Relaxed structures from a DFT study of gaseous TaCl2(OMe); name: dichloro(methoxo)tantalum

They can include metastable forms and fragments. An ion may have rearranged or come apart. Learned potentials proposed many of the starting structures.

The neutral form of TaCl2(OMe) (1 C, 2 Cl, 3 H, 1 O and 1 Ta atoms, singlet), relaxed in ωB97X-D3(BJ):
8
pbc="F F F"
Ta -1.504 0.145 0.79
Cl -2.77 -1.726 1.065
Cl -2.165 2.195 1.525
C 1.347 -0.129 -0.707
O 0.104 -0.002 -0.055
H 1.207 0.038 -1.776
H 1.741 -1.132 -0.538
H 2.04 0.612 -0.305

The cation of TaCl2(OMe) (1 C, 2 Cl, 3 H, 1 O and 1 Ta atoms, charge +1, doublet), relaxed in ωB97X-D3(BJ):
8
pbc="F F F"
Ta -1.499 0.147 0.788
Cl -2.732 -1.686 1.059
Cl -2.133 2.157 1.502
C 1.354 -0.132 -0.711
O 0.08 -0.002 -0.043
H 1.19 0.075 -1.767
H 1.706 -1.151 -0.56
H 2.035 0.593 -0.27

The anion of TaCl2(OMe) (1 C, 2 Cl, 3 H, 1 O and 1 Ta atoms, charge -1, doublet), relaxed in ωB97X-D3(BJ):
8
pbc="F F F"
Ta -1.447 -0.193 0.704
Cl -2.689 -2.193 1.058
Cl -2.934 1.395 1.665
C 1.457 0.204 -0.706
O 0.221 0.029 -0.104
H 1.332 0.599 -1.722
H 1.993 -0.751 -0.766
H 2.068 0.909 -0.129
